Relaxed crystal structures

LiSn2 (P4/mmm), relaxed in r2SCAN:
{"group": "P4/mmm", "cell": {"a": 4.649, "c": 3.222}, "sites": [["Li", "1a", 0, 0, 0], ["Sn", "2e", 0, 0.5, 0.5]]}

LiSn2 (Cmce), no spin, relaxed in r2SCAN:
{"group": "Cmce", "cell": {"a": 12.683, "b": 6.533, "c": 6.584}, "sites": [["Li", "8d", 0.1174, 0, 0], ["Sn", "8e", 0.25, 0.2586, 0.25], ["Sn", "8f", 0, 0.3241, 0.1795]]}

LiSn2 (P4/mmm), relaxed in r2SCAN:
{"group": "P4/mmm", "cell": {"a": 3.161, "c": 6.913}, "sites": [["Li", "1a", 0, 0, 0], ["Sn", "2h", 0.5, 0.5, 0.2895]]}

LiSn2 (I41/amd), relaxed in r2SCAN:
{"group": "I4_1/amd", "origin": 2, "cell": {"a": 4.399, "c": 29.167}, "sites": [["Li", "8e", 0, 0.25, 0.0421], ["Sn", "4a", 0, 0.75, 0.125], ["Sn", "4b", 0, 0.25, 0.375], ["Sn", "8e", 0, 0.25, 0.2152]]}

LiSn2 (Pbam), no spin, relaxed in r2SCAN:
{"group": "Pbam", "cell": {"a": 8.226, "b": 10.59, "c": 3.153}, "sites": [["Li", "4h", 0.1398, 0.3338, 0.5], ["Sn", "4g", 0.319, 0.0822, 0], ["Sn", "4g", 0.9484, 0.1416, 0]]}

Sn2Te (P-3m1), no spin, relaxed in r2SCAN:
{"group": "P-3m1", "cell": {"a": 4.307, "c": 5.605}, "sites": [["Te", "1a", 0, 0, 0], ["Sn", "2d", "1/3", "2/3", 0.344]]}

SnTe (Fm-3m), no spin, relaxed in r2SCAN:
{"group": "Fm-3m", "cell": {"a": 6.37}, "sites": [["Sn", "4a", 0, 0, 0], ["Te", "4b", 0.5, 0.5, 0.5]]}

MgSn2 (I41/amd), relaxed in r2SCAN:
{"group": "I4_1/amd", "origin": 2, "cell": {"a": 4.419, "c": 30.515}, "sites": [["Mg", "8e", 0, 0.25, 0.0445], ["Sn", "4a", 0, 0.75, 0.125], ["Sn", "4b", 0, 0.25, 0.375], ["Sn", "8e", 0, 0.25, 0.2145]]}
